Relaxed surfaces of La2Bi4O9 (C2)

Miller indices refer to the conventional cell with roughly a = 18.4 Å, b = 4.1 Å, c = 7.0 Å, beta = 97.9°. A slab's termination, or an adsorbate's site, needn't be the most stable one. Unless it was free, the lattice is the bulk crystal's, which may come from another functional.

A (100) slab (8 Bi, 4 La and 18 O atoms), relaxed in r2SCAN with the first 12 atoms held:
30
Lattice="4.0398 0 0 0 13.8435 0 0 0 24.6906" pbc="T T F"
O 2.023 5.837 11.366
O 2.023 12.758 11.366
O 0.034 2.202 11.469
O 0.034 9.124 11.469
La 0.006 4.618 12.232
La 0.006 11.539 12.232
La 2.026 1.112 12.459
La 2.026 8.034 12.459
O 2.054 3.528 13.222
O 2.054 10.45 13.222
O 0.003 6.815 13.325
O 0.003 13.737 13.325
O 0.016 0.012 8.816
Bi 2.071 12.893 9.239
Bi 0.024 2.053 9.342
Bi 2.034 5.902 9.304
Bi 0.006 9.209 9.39
O 0.004 5.016 9.668
O 2.06 8.121 9.696
O 2.044 1.286 9.823
O 3.972 11.247 9.756
O 0.024 4.443 14.868
O 1.952 8.326 14.935
O 2.024 0.714 15.022
O 0.04 11.452 14.994
Bi 2.044 3.677 15.348
Bi 2.026 10.364 15.301
Bi 0.015 13.671 15.386
Bi 0.052 6.68 15.452
O 2.036 5.718 15.875

A (100) slab (8 Bi, 4 La and 18 O atoms), relaxed in r2SCAN with the first 15 atoms held:
30
Lattice="4.0398 0 0 0 13.8435 0 0 0 24.6906" pbc="T T F"
O 0.016 0.012 7.566
Bi 2.071 12.893 7.989
Bi 0.024 2.053 8.092
Bi 2.034 5.902 8.054
Bi 0.006 9.209 8.14
O 0.004 5.016 8.418
O 2.06 8.121 8.446
O 3.972 11.247 8.506
O 2.044 1.286 8.573
O 2.023 5.837 10.116
O 2.023 12.758 10.116
O 0.034 2.202 10.219
O 0.034 9.124 10.219
La 0.006 4.618 10.982
La 0.006 11.539 10.982
La 2.041 1.144 11.179
La 2.041 8.06 11.249
O 2.034 3.508 11.995
O 2.029 10.516 11.979
O 0.019 13.773 12.041
O 0.019 6.825 12.112
O 0.013 4.449 13.633
O 2.062 8.367 13.694
O 0.006 11.484 13.746
O 2.038 0.76 13.754
Bi 2.032 3.678 14.116
Bi 2.038 10.409 14.061
Bi 0.016 13.714 14.102
Bi 0.005 6.685 14.228
O 2.036 5.73 14.626

A (100) slab with CO added as an adsorbate (16 Bi, 1 C, 8 La and 37 O atoms), relaxed in r2SCAN with the first 30 atoms held:
62
Lattice="8.0797 0 0 0 13.8435 0 0 0 24.6906" pbc="T T F"
O 0.016 0.012 7.566
O 4.056 0.012 7.566
Bi 2.071 12.893 7.989
Bi 6.111 12.893 7.989
Bi 0.024 2.053 8.092
Bi 4.064 2.053 8.092
Bi 2.034 5.902 8.054
Bi 6.074 5.902 8.054
Bi 0.006 9.209 8.14
Bi 4.046 9.209 8.14
O 0.004 5.016 8.418
O 4.044 5.016 8.418
O 2.06 8.121 8.446
O 6.1 8.121 8.446
O 3.972 11.247 8.506
O 8.012 11.247 8.506
O 2.044 1.286 8.573
O 6.084 1.286 8.573
O 2.023 5.837 10.116
O 6.063 5.837 10.116
O 2.023 12.758 10.116
O 6.063 12.758 10.116
O 0.034 2.202 10.219
O 4.074 2.202 10.219
O 0.034 9.124 10.219
O 4.074 9.124 10.219
La 0.006 4.618 10.982
La 4.046 4.618 10.982
La 0.006 11.539 10.982
La 4.046 11.539 10.982
La 2.041 1.144 11.179
La 6.08 1.144 11.18
La 2.042 8.06 11.249
La 6.082 8.06 11.249
O 2.034 3.507 11.996
O 6.074 3.508 11.995
O 2.026 10.516 11.979
O 6.067 10.517 11.979
O 0.02 13.773 12.04
O 4.058 13.772 12.04
O 0.02 6.825 12.114
O 4.06 6.825 12.113
O 0.015 4.45 13.633
O 4.055 4.449 13.633
O 2.072 8.365 13.692
O 6.11 8.367 13.693
O 0.003 11.486 13.749
O 4.043 11.483 13.748
O 2.039 0.762 13.757
O 6.078 0.764 13.752
Bi 2.034 3.678 14.116
Bi 6.074 3.678 14.116
Bi 2.037 10.408 14.062
Bi 6.077 10.409 14.062
Bi 0.014 13.716 14.102
Bi 4.054 13.714 14.102
Bi 0.005 6.684 14.229
Bi 4.044 6.685 14.229
O 2.037 5.73 14.63
O 6.077 5.731 14.629
O 2.036 12.913 17.277
C 1.903 13.259 18.341

A (100) slab with CO added as an adsorbate (16 Bi, 1 C, 8 La and 37 O atoms), relaxed in r2SCAN with the first 30 atoms held:
62
Lattice="8.0797 0 0 0 13.8435 0 0 0 24.6906" pbc="T T F"
O 0.016 0.012 7.566
O 4.056 0.012 7.566
Bi 2.071 12.893 7.989
Bi 6.111 12.893 7.989
Bi 0.024 2.053 8.092
Bi 4.064 2.053 8.092
Bi 2.034 5.902 8.054
Bi 6.074 5.902 8.054
Bi 0.006 9.209 8.14
Bi 4.046 9.209 8.14
O 0.004 5.016 8.418
O 4.044 5.016 8.418
O 2.06 8.121 8.446
O 6.1 8.121 8.446
O 3.972 11.247 8.506
O 8.012 11.247 8.506
O 2.044 1.286 8.573
O 6.084 1.286 8.573
O 2.023 5.837 10.116
O 6.063 5.837 10.116
O 2.023 12.758 10.116
O 6.063 12.758 10.116
O 0.034 2.202 10.219
O 4.074 2.202 10.219
O 0.034 9.124 10.219
O 4.074 9.124 10.219
La 0.006 4.618 10.982
La 4.046 4.618 10.982
La 0.006 11.539 10.982
La 4.046 11.539 10.982
La 2.01 1.17 11.148
La 6.075 1.11 11.228
La 6.09 8.078 11.17
La 2.032 8.074 11.257
O 2.061 3.601 11.934
O 3.973 0.078 12.03
O 6.051 3.477 12.022
O 6.052 10.388 11.97
O 2.11 10.474 11.959
O 8.062 6.762 12.064
O 4.105 6.916 12.117
O 0.057 13.685 12.054
O 4.02 4.596 13.637
O 4.247 11.755 13.636
O 1.652 1.466 13.658
O 0.024 4.409 13.668
O 6.244 8.132 13.739
O 1.637 8.339 13.695
O 8.055 11.255 13.817
O 6.132 0.487 13.956
Bi 1.962 3.51 14.035
Bi 6.007 3.671 14.124
Bi 2.11 10.395 14.063
Bi 5.95 10.405 14.081
Bi 0.161 13.588 14.141
Bi 3.983 13.834 14.111
Bi 4.306 6.822 14.203
Bi 7.993 6.833 14.158
O 6.078 5.738 14.722
O 0.964 9.069 17.037
C 1.677 8.157 17.134
O 2.383 7.242 17.249

A (100) slab (16 Bi, 8 La and 36 O atoms), relaxed in r2SCAN with the first 30 atoms held:
60
Lattice="8.0797 0 0 0 13.8435 0 0 0 24.6906" pbc="T T F"
O 0.016 0.012 7.566
O 4.056 0.012 7.566
Bi 2.071 12.893 7.989
Bi 6.111 12.893 7.989
Bi 0.024 2.053 8.092
Bi 4.064 2.053 8.092
Bi 2.034 5.902 8.054
Bi 6.074 5.902 8.054
Bi 0.006 9.209 8.14
Bi 4.046 9.209 8.14
O 0.004 5.016 8.418
O 4.044 5.016 8.418
O 2.06 8.121 8.446
O 6.1 8.121 8.446
O 3.972 11.247 8.506
O 8.012 11.247 8.506
O 2.044 1.286 8.573
O 6.084 1.286 8.573
O 2.023 5.837 10.116
O 6.063 5.837 10.116
O 2.023 12.758 10.116
O 6.063 12.758 10.116
O 0.034 2.202 10.219
O 4.074 2.202 10.219
O 0.034 9.124 10.219
O 4.074 9.124 10.219
La 0.006 4.618 10.982
La 4.046 4.618 10.982
La 0.006 11.539 10.982
La 4.046 11.539 10.982
La 2.041 1.144 11.179
La 6.08 1.144 11.18
La 2.042 8.06 11.249
La 6.082 8.06 11.249
O 2.034 3.507 11.996
O 6.074 3.508 11.995
O 2.026 10.516 11.979
O 6.067 10.517 11.979
O 0.02 13.773 12.04
O 4.058 13.772 12.04
O 0.02 6.825 12.114
O 4.06 6.825 12.113
O 0.015 4.45 13.633
O 4.055 4.449 13.633
O 2.072 8.365 13.692
O 6.11 8.367 13.693
O 0.003 11.486 13.749
O 4.043 11.483 13.748
O 2.039 0.762 13.757
O 6.078 0.764 13.752
Bi 2.034 3.678 14.116
Bi 6.074 3.678 14.116
Bi 2.037 10.408 14.062
Bi 6.077 10.409 14.062
Bi 0.014 13.716 14.102
Bi 4.054 13.714 14.102
Bi 0.005 6.684 14.229
Bi 4.044 6.685 14.229
O 2.037 5.73 14.63
O 6.077 5.731 14.629

A (100) slab (16 Bi, 8 La and 36 O atoms), relaxed in HSE06+D4 with the first 30 atoms held:
60
Lattice="8.0797 0 0 0 13.8435 0 0 0 24.6906" pbc="T T F"
O 0.016 0.012 7.566
O 4.056 0.012 7.566
Bi 2.071 12.893 7.989
Bi 6.111 12.893 7.989
Bi 0.024 2.053 8.092
Bi 4.064 2.053 8.092
Bi 2.034 5.902 8.054
Bi 6.074 5.902 8.054
Bi 0.006 9.209 8.14
Bi 4.046 9.209 8.14
O 0.004 5.016 8.418
O 4.044 5.016 8.418
O 2.06 8.121 8.446
O 6.1 8.121 8.446
O 3.972 11.247 8.506
O 8.012 11.247 8.506
O 2.044 1.286 8.573
O 6.084 1.286 8.573
O 2.023 5.837 10.116
O 6.063 5.837 10.116
O 2.023 12.758 10.116
O 6.063 12.758 10.116
O 0.034 2.202 10.219
O 4.074 2.202 10.219
O 0.034 9.124 10.219
O 4.074 9.124 10.219
La 0.006 4.618 10.982
La 4.046 4.618 10.982
La 0.006 11.539 10.982
La 4.046 11.539 10.982
La 2.042 1.141 11.144
La 6.081 1.141 11.144
La 2.056 8.055 11.213
La 6.096 8.055 11.213
O 1.995 10.515 11.942
O 6.034 10.515 11.942
O 2.038 3.509 11.951
O 6.078 3.509 11.951
O 0.023 13.771 11.993
O 4.063 13.771 11.993
O 0.042 6.82 12.068
O 4.082 6.82 12.068
O 0.022 4.435 13.581
O 4.062 4.435 13.581
O 2.276 8.393 13.628
O 6.316 8.393 13.628
O 2.044 0.767 13.696
O 6.084 0.767 13.696
O 3.982 11.502 13.711
O 8.022 11.502 13.711
Bi 2.037 3.687 14.046
Bi 6.077 3.687 14.046
Bi 2.063 10.407 14.001
Bi 6.103 10.407 14.001
Bi 4.035 13.732 14.035
Bi 8.075 13.732 14.035
Bi 3.987 6.683 14.16
Bi 8.027 6.683 14.16
O 2.054 5.737 14.508
O 6.094 5.737 14.508

A (100) slab with CO added as an adsorbate (16 Bi, 1 C, 8 La and 37 O atoms), relaxed in HSE06+D4 with the first 30 atoms held:
62
Lattice="8.0797 0 0 0 13.8435 0 0 0 24.6906" pbc="T T F"
O 0.016 0.012 7.566
O 4.056 0.012 7.566
Bi 2.071 12.893 7.989
Bi 6.111 12.893 7.989
Bi 0.024 2.053 8.092
Bi 4.064 2.053 8.092
Bi 2.034 5.902 8.054
Bi 6.074 5.902 8.054
Bi 0.006 9.209 8.14
Bi 4.046 9.209 8.14
O 0.004 5.016 8.418
O 4.044 5.016 8.418
O 2.06 8.121 8.446
O 6.1 8.121 8.446
O 3.972 11.247 8.506
O 8.012 11.247 8.506
O 2.044 1.286 8.573
O 6.084 1.286 8.573
O 2.023 5.837 10.116
O 6.063 5.837 10.116
O 2.023 12.758 10.116
O 6.063 12.758 10.116
O 0.034 2.202 10.219
O 4.074 2.202 10.219
O 0.034 9.124 10.219
O 4.074 9.124 10.219
La 0.006 4.618 10.982
La 4.046 4.618 10.982
La 0.006 11.539 10.982
La 4.046 11.539 10.982
La 2.041 1.141 11.144
La 6.081 1.141 11.145
La 2.054 8.055 11.212
La 6.094 8.055 11.213
O 1.999 10.514 11.942
O 6.039 10.517 11.943
O 2.037 3.508 11.954
O 6.077 3.509 11.954
O 0.025 13.771 11.99
O 4.061 13.77 11.99
O 0.038 6.822 12.069
O 4.08 6.822 12.069
O 0.02 4.437 13.584
O 4.058 4.437 13.584
O 2.258 8.387 13.628
O 6.298 8.394 13.632
O 2.043 0.758 13.701
O 6.083 0.762 13.691
O 3.989 11.501 13.712
O 8.032 11.502 13.713
Bi 2.035 3.687 14.049
Bi 6.075 3.688 14.049
Bi 2.063 10.405 14.002
Bi 6.104 10.41 14.003
Bi 4.039 13.727 14.033
Bi 8.077 13.728 14.033
Bi 3.988 6.683 14.16
Bi 8.029 6.683 14.16
O 2.05 5.735 14.514
O 6.09 5.737 14.508
O 2.073 12.804 16.949
C 1.946 13.221 17.984

A (100) slab with OH added as an adsorbate (16 Bi, 1 H, 8 La and 37 O atoms, net moment 1 μB), relaxed in r2SCAN with the first 30 atoms held:
62
Lattice="8.0797 0 0 0 13.8435 0 0 0 24.6906" pbc="T T F"
O 0.016 0.012 7.566
O 4.056 0.012 7.566
Bi 2.071 12.893 7.989
Bi 6.111 12.893 7.989
Bi 0.024 2.053 8.092
Bi 4.064 2.053 8.092
Bi 2.034 5.902 8.054
Bi 6.074 5.902 8.054
Bi 0.006 9.209 8.14
Bi 4.046 9.209 8.14
O 0.004 5.016 8.418
O 4.044 5.016 8.418
O 2.06 8.121 8.446
O 6.1 8.121 8.446
O 3.972 11.247 8.506
O 8.012 11.247 8.506
O 2.044 1.286 8.573
O 6.084 1.286 8.573
O 2.023 5.837 10.116
O 6.063 5.837 10.116
O 2.023 12.758 10.116
O 6.063 12.758 10.116
O 0.034 2.202 10.219
O 4.074 2.202 10.219
O 0.034 9.124 10.219
O 4.074 9.124 10.219
La 0.006 4.618 10.982
La 4.046 4.618 10.982
La 0.006 11.539 10.982
La 4.046 11.539 10.982
La 2.046 1.136 11.189
La 6.07 1.144 11.184
La 2.045 8.068 11.216
La 6.079 8.067 11.214
O 2.01 3.517 12
O 6.101 3.528 11.992
O 4.059 6.801 12.041
O 1.984 10.454 11.973
O 6.123 10.452 11.972
O 0.012 13.807 12.019
O 4.049 13.774 12.084
O 0.02 6.909 12.155
O 4.059 4.458 13.553
O 2.019 0.851 13.741
O 6.065 0.895 13.703
O 0.018 4.562 13.687
O 2.366 8.326 13.713
O 5.777 8.315 13.711
O 4.057 11.235 13.68
O 0.012 11.588 13.73
Bi 2.108 3.642 14.122
Bi 6.012 3.632 14.127
Bi 4.06 6.734 14.127
Bi 2.107 10.394 14.054
Bi 6.008 10.388 14.054
Bi 0.009 13.75 14.084
Bi 4.068 0.094 14.204
Bi 0.012 6.634 14.251
O 2.11 5.784 14.689
O 6.006 5.779 14.704
O 4.099 2.109 15.307
H 3.598 2.01 16.123

A (100) slab with OH added as an adsorbate (16 Bi, 1 H, 8 La and 37 O atoms, net moment 1 μB), relaxed in r2SCAN with the first 30 atoms held:
62
Lattice="8.0797 0 0 0 13.8435 0 0 0 24.6906" pbc="T T F"
O 0.016 0.012 7.566
O 4.056 0.012 7.566
Bi 2.071 12.893 7.989
Bi 6.111 12.893 7.989
Bi 0.024 2.053 8.092
Bi 4.064 2.053 8.092
Bi 2.034 5.902 8.054
Bi 6.074 5.902 8.054
Bi 0.006 9.209 8.14
Bi 4.046 9.209 8.14
O 0.004 5.016 8.418
O 4.044 5.016 8.418
O 2.06 8.121 8.446
O 6.1 8.121 8.446
O 3.972 11.247 8.506
O 8.012 11.247 8.506
O 2.044 1.286 8.573
O 6.084 1.286 8.573
O 2.023 5.837 10.116
O 6.063 5.837 10.116
O 2.023 12.758 10.116
O 6.063 12.758 10.116
O 0.034 2.202 10.219
O 4.074 2.202 10.219
O 0.034 9.124 10.219
O 4.074 9.124 10.219
La 0.006 4.618 10.982
La 4.046 4.618 10.982
La 0.006 11.539 10.982
La 4.046 11.539 10.982
La 2.04 1.151 11.164
La 6.082 1.151 11.186
La 2.05 8.064 11.199
La 6.104 8.069 11.257
O 2.063 3.518 11.981
O 6.015 3.534 11.995
O 0.039 6.759 12.037
O 2.078 10.405 11.999
O 5.984 10.48 12.025
O 0.024 13.782 12.005
O 4.062 13.836 12.008
O 4.083 6.931 12.17
O 0.017 4.343 13.556
O 6.104 0.831 13.729
O 2.019 0.892 13.711
O 3.99 4.502 13.66
O 1.911 8.17 13.685
O 6.868 8.56 13.656
O 0.07 11.579 13.708
O 3.934 11.672 13.711
Bi 1.991 3.603 14.099
Bi 6.065 3.744 14.094
Bi 0.042 6.779 14.119
Bi 2.126 10.326 14.094
Bi 6.136 10.478 14.113
Bi 0.023 13.752 14.078
Bi 4.033 13.802 14.077
Bi 3.869 6.714 14.271
O 6.128 5.882 14.46
O 1.906 5.697 14.783
O 4.212 9.217 14.927
H 4.249 9.25 15.89

A (100) slab with OH added as an adsorbate (16 Bi, 1 H, 8 La and 37 O atoms, net moment 1 μB), relaxed in HSE06+D4 with the first 30 atoms held:
62
Lattice="8.0797 0 0 0 13.8435 0 0 0 24.6906" pbc="T T F"
O 0.016 0.012 7.566
O 4.056 0.012 7.566
Bi 2.071 12.893 7.989
Bi 6.111 12.893 7.989
Bi 0.024 2.053 8.092
Bi 4.064 2.053 8.092
Bi 2.034 5.902 8.054
Bi 6.074 5.902 8.054
Bi 0.006 9.209 8.14
Bi 4.046 9.209 8.14
O 0.004 5.016 8.418
O 4.044 5.016 8.418
O 2.06 8.121 8.446
O 6.1 8.121 8.446
O 3.972 11.247 8.506
O 8.012 11.247 8.506
O 2.044 1.286 8.573
O 6.084 1.286 8.573
O 2.023 5.837 10.116
O 6.063 5.837 10.116
O 2.023 12.758 10.116
O 6.063 12.758 10.116
O 0.034 2.202 10.219
O 4.074 2.202 10.219
O 0.034 9.124 10.219
O 4.074 9.124 10.219
La 0.006 4.618 10.982
La 4.046 4.618 10.982
La 0.006 11.539 10.982
La 4.046 11.539 10.982
La 2.04 1.149 11.129
La 6.083 1.151 11.137
La 2.037 8.07 11.194
La 6.086 8.071 11.204
O 2.116 3.512 11.933
O 5.988 3.517 11.936
O 4.06 0.015 11.96
O 0.02 6.743 12.011
O 2.114 10.436 11.973
O 5.982 10.466 11.973
O 0.019 13.768 11.951
O 4.056 6.956 12.165
O 0.015 4.042 13.446
O 4.046 4.513 13.607
O 1.611 8.353 13.636
O 6.66 8.466 13.607
O 0.027 11.561 13.642
O 1.995 0.879 13.658
O 6.124 0.865 13.666
O 4.013 11.741 13.682
Bi 4.048 0.002 14.007
Bi 1.998 3.601 14.017
Bi 6.105 3.637 14.019
Bi 2.081 10.403 14.046
Bi 6.066 10.445 14.042
Bi 0.018 13.751 14.001
Bi 0.026 6.902 14.053
Bi 4.004 6.595 14.211
O 1.876 5.741 14.426
O 6.216 5.792 14.38
O 4.092 9.215 14.726
H 4.104 9.241 15.687

A (100) slab with OH added as an adsorbate (16 Bi, 1 H, 8 La and 37 O atoms, net moment 1 μB), relaxed in HSE06+D4 with the first 30 atoms held:
62
Lattice="8.0797 0 0 0 13.8435 0 0 0 24.6906" pbc="T T F"
O 0.016 0.012 7.566
O 4.056 0.012 7.566
Bi 2.071 12.893 7.989
Bi 6.111 12.893 7.989
Bi 0.024 2.053 8.092
Bi 4.064 2.053 8.092
Bi 2.034 5.902 8.054
Bi 6.074 5.902 8.054
Bi 0.006 9.209 8.14
Bi 4.046 9.209 8.14
O 0.004 5.016 8.418
O 4.044 5.016 8.418
O 2.06 8.121 8.446
O 6.1 8.121 8.446
O 3.972 11.247 8.506
O 8.012 11.247 8.506
O 2.044 1.286 8.573
O 6.084 1.286 8.573
O 2.023 5.837 10.116
O 6.063 5.837 10.116
O 2.023 12.758 10.116
O 6.063 12.758 10.116
O 0.034 2.202 10.219
O 4.074 2.202 10.219
O 0.034 9.124 10.219
O 4.074 9.124 10.219
La 0.006 4.618 10.982
La 4.046 4.618 10.982
La 0.006 11.539 10.982
La 4.046 11.539 10.982
La 2.046 1.131 11.157
La 6.069 1.141 11.151
La 2.048 8.065 11.179
La 6.078 8.065 11.181
O 1.985 10.446 11.935
O 6.126 10.456 11.933
O 2.002 3.52 11.964
O 6.102 3.533 11.954
O 4.061 6.796 11.991
O 0.009 13.812 11.969
O 4.05 13.765 12.036
O 0.02 6.912 12.121
O 4.053 4.442 13.496
O 6.053 0.907 13.64
O 0.008 4.562 13.648
O 5.742 8.329 13.65
O 4.056 11.207 13.647
O 2.025 0.825 13.683
O 2.408 8.327 13.654
O 0.028 11.614 13.686
Bi 2.117 10.378 13.995
Bi 6.003 10.378 13.992
Bi 0.017 13.756 14.014
Bi 4.078 0.107 14.136
Bi 5.991 3.635 14.063
Bi 2.107 3.66 14.06
Bi 4.057 6.745 14.051
Bi 0.012 6.614 14.189
O 2.12 5.794 14.582
O 5.984 5.791 14.601
O 4.093 2.097 15.242
H 3.571 1.998 16.042

A (100) slab with OH added as an adsorbate (16 Bi, 1 H, 8 La and 37 O atoms, net moment 1 μB), relaxed in HSE06+D4 with the first 30 atoms held:
62
Lattice="8.0797 0 0 0 13.8435 0 0 0 24.6906" pbc="T T F"
O 0.016 0.012 7.566
O 4.056 0.012 7.566
Bi 2.071 12.893 7.989
Bi 6.111 12.893 7.989
Bi 0.024 2.053 8.092
Bi 4.064 2.053 8.092
Bi 2.034 5.902 8.054
Bi 6.074 5.902 8.054
Bi 0.006 9.209 8.14
Bi 4.046 9.209 8.14
O 0.004 5.016 8.418
O 4.044 5.016 8.418
O 2.06 8.121 8.446
O 6.1 8.121 8.446
O 3.972 11.247 8.506
O 8.012 11.247 8.506
O 2.044 1.286 8.573
O 6.084 1.286 8.573
O 2.023 5.837 10.116
O 6.063 5.837 10.116
O 2.023 12.758 10.116
O 6.063 12.758 10.116
O 0.034 2.202 10.219
O 4.074 2.202 10.219
O 0.034 9.124 10.219
O 4.074 9.124 10.219
La 0.006 4.618 10.982
La 4.046 4.618 10.982
La 0.006 11.539 10.982
La 4.046 11.539 10.982
La 2.042 1.148 11.129
La 6.083 1.149 11.152
La 2.05 8.062 11.164
La 6.102 8.066 11.219
O 2.072 3.52 11.939
O 6.005 3.537 11.956
O 0.036 6.757 11.994
O 2.078 10.4 11.96
O 5.981 10.471 11.989
O 0.028 13.779 11.957
O 4.067 13.837 11.96
O 4.08 6.934 12.131
O 0.015 4.273 13.496
O 3.989 4.518 13.612
O 1.878 8.172 13.624
O 6.904 8.573 13.616
O 6.115 0.831 13.673
O 2.023 0.897 13.654
O 0.045 11.585 13.661
O 3.902 11.7 13.668
Bi 1.987 3.601 14.03
Bi 6.074 3.754 14.03
Bi 0.051 6.811 14.046
Bi 2.134 10.318 14.03
Bi 6.153 10.473 14.05
Bi 0.015 13.763 14.009
Bi 4.025 13.815 14.009
Bi 3.868 6.688 14.2
O 6.156 5.889 14.351
O 1.879 5.701 14.661
O 4.2 9.215 14.78
H 4.235 9.246 15.74

A (100) slab with H added as an adsorbate (16 Bi, 1 H, 8 La and 36 O atoms), relaxed in r2SCAN with the first 42 atoms held:
61
Lattice="8.0797 0 0 0 13.8435 0 0 0 24.6906" pbc="T T F"
O 0.016 0.012 7.566
O 4.056 0.012 7.566
Bi 2.071 12.893 7.989
Bi 6.111 12.893 7.989
Bi 0.024 2.053 8.092
Bi 4.064 2.053 8.092
Bi 2.034 5.902 8.054
Bi 6.074 5.902 8.054
Bi 0.006 9.209 8.14
Bi 4.046 9.209 8.14
O 0.004 5.016 8.418
O 4.044 5.016 8.418
O 2.06 8.121 8.446
O 6.1 8.121 8.446
O 3.972 11.247 8.506
O 8.012 11.247 8.506
O 2.044 1.286 8.573
O 6.084 1.286 8.573
O 2.023 5.837 10.116
O 6.063 5.837 10.116
O 2.023 12.758 10.116
O 6.063 12.758 10.116
O 0.034 2.202 10.219
O 4.074 2.202 10.219
O 0.034 9.124 10.219
O 4.074 9.124 10.219
La 0.006 4.618 10.982
La 4.046 4.618 10.982
La 0.006 11.539 10.982
La 4.046 11.539 10.982
La 2.026 1.112 11.209
La 6.066 1.112 11.209
La 2.026 8.034 11.209
La 6.066 8.034 11.209
O 2.054 3.528 11.972
O 6.094 3.528 11.972
O 2.054 10.45 11.972
O 6.094 10.45 11.972
O 0.003 6.815 12.075
O 4.043 6.815 12.075
O 0.003 13.737 12.075
O 4.043 13.737 12.075
O 4.069 4.619 13.5
O 2.073 0.83 13.723
O 6.016 0.821 13.724
O 2.342 8.235 13.691
O 5.741 8.24 13.69
O 0.036 11.73 13.779
O 4.072 11.407 13.92
Bi 2.27 3.508 14.089
Bi 5.857 3.509 14.09
Bi 6.199 10.342 14.069
Bi 1.926 10.352 14.069
Bi 4.053 13.665 14.146
Bi 0.015 0.008 14.151
Bi 4.039 6.841 14.15
Bi 0.021 6.922 14.219
O 0.029 3.169 14.424
O 1.606 5.502 14.397
O 6.541 5.485 14.426
H 0.017 4.025 14.886

A (100) slab with H added as an adsorbate (16 Bi, 1 H, 8 La and 36 O atoms, net moment 1 μB), relaxed in r2SCAN with the first 42 atoms held:
61
Lattice="8.0797 0 0 0 13.8435 0 0 0 24.6906" pbc="T T F"
O 0.016 0.012 7.566
O 4.056 0.012 7.566
Bi 2.071 12.893 7.989
Bi 6.111 12.893 7.989
Bi 0.024 2.053 8.092
Bi 4.064 2.053 8.092
Bi 2.034 5.902 8.054
Bi 6.074 5.902 8.054
Bi 0.006 9.209 8.14
Bi 4.046 9.209 8.14
O 0.004 5.016 8.418
O 4.044 5.016 8.418
O 2.06 8.121 8.446
O 6.1 8.121 8.446
O 3.972 11.247 8.506
O 8.012 11.247 8.506
O 2.044 1.286 8.573
O 6.084 1.286 8.573
O 2.023 5.837 10.116
O 6.063 5.837 10.116
O 2.023 12.758 10.116
O 6.063 12.758 10.116
O 0.034 2.202 10.219
O 4.074 2.202 10.219
O 0.034 9.124 10.219
O 4.074 9.124 10.219
La 0.006 4.618 10.982
La 4.046 4.618 10.982
La 0.006 11.539 10.982
La 4.046 11.539 10.982
La 2.026 1.112 11.209
La 6.066 1.112 11.209
La 2.026 8.034 11.209
La 6.066 8.034 11.209
O 2.054 3.528 11.972
O 6.094 3.528 11.972
O 2.054 10.45 11.972
O 6.094 10.45 11.972
O 0.003 6.815 12.075
O 4.043 6.815 12.075
O 0.003 13.737 12.075
O 4.043 13.737 12.075
O 5.912 1.005 13.738
O 4.152 4.508 13.663
O 8.02 4.537 13.654
O 6.107 8.219 13.664
O 1.974 8.253 13.71
O 0.021 11.108 13.724
O 4.066 11.505 13.691
O 2.154 0.875 13.762
Bi 6.113 10.315 14.048
Bi 0.014 0.326 14.148
Bi 6.1 3.529 14.097
Bi 2.008 3.671 14.073
Bi 2.004 10.371 14.054
Bi 4.053 13.68 14.139
Bi 3.988 6.714 14.192
Bi 0.105 6.782 14.184
O 2.046 5.746 14.554
O 6.055 5.636 15.281
H 6.05 5.602 16.243

A (100) slab (16 Bi, 8 La and 36 O atoms), relaxed in HSE06+D4 with the first 42 atoms held:
60
Lattice="8.0797 0 0 0 13.8435 0 0 0 24.6906" pbc="T T F"
O 0.016 0.012 7.566
O 4.056 0.012 7.566
Bi 2.071 12.893 7.989
Bi 6.111 12.893 7.989
Bi 0.024 2.053 8.092
Bi 4.064 2.053 8.092
Bi 2.034 5.902 8.054
Bi 6.074 5.902 8.054
Bi 0.006 9.209 8.14
Bi 4.046 9.209 8.14
O 0.004 5.016 8.418
O 4.044 5.016 8.418
O 2.06 8.121 8.446
O 6.1 8.121 8.446
O 3.972 11.247 8.506
O 8.012 11.247 8.506
O 2.044 1.286 8.573
O 6.084 1.286 8.573
O 2.023 5.837 10.116
O 6.063 5.837 10.116
O 2.023 12.758 10.116
O 6.063 12.758 10.116
O 0.034 2.202 10.219
O 4.074 2.202 10.219
O 0.034 9.124 10.219
O 4.074 9.124 10.219
La 0.006 4.618 10.982
La 4.046 4.618 10.982
La 0.006 11.539 10.982
La 4.046 11.539 10.982
La 2.026 1.112 11.209
La 6.066 1.112 11.209
La 2.026 8.034 11.209
La 6.066 8.034 11.209
O 2.054 3.528 11.972
O 6.094 3.528 11.972
O 2.054 10.45 11.972
O 6.094 10.45 11.972
O 0.003 6.815 12.075
O 4.043 6.815 12.075
O 0.003 13.737 12.075
O 4.043 13.737 12.075
O 0.031 4.44 13.601
O 4.071 4.44 13.601
O 1.852 8.343 13.652
O 5.892 8.343 13.652
O 0.048 11.459 13.737
O 4.088 11.459 13.737
O 2.019 0.699 13.753
O 6.059 0.699 13.753
Bi 1.998 10.363 14.027
Bi 6.038 10.363 14.027
Bi 2.052 3.689 14.073
Bi 6.092 3.689 14.073
Bi 0.018 13.669 14.114
Bi 4.058 13.669 14.114
Bi 0.093 6.672 14.175
Bi 4.133 6.672 14.175
O 2.037 5.719 14.573
O 6.077 5.719 14.573
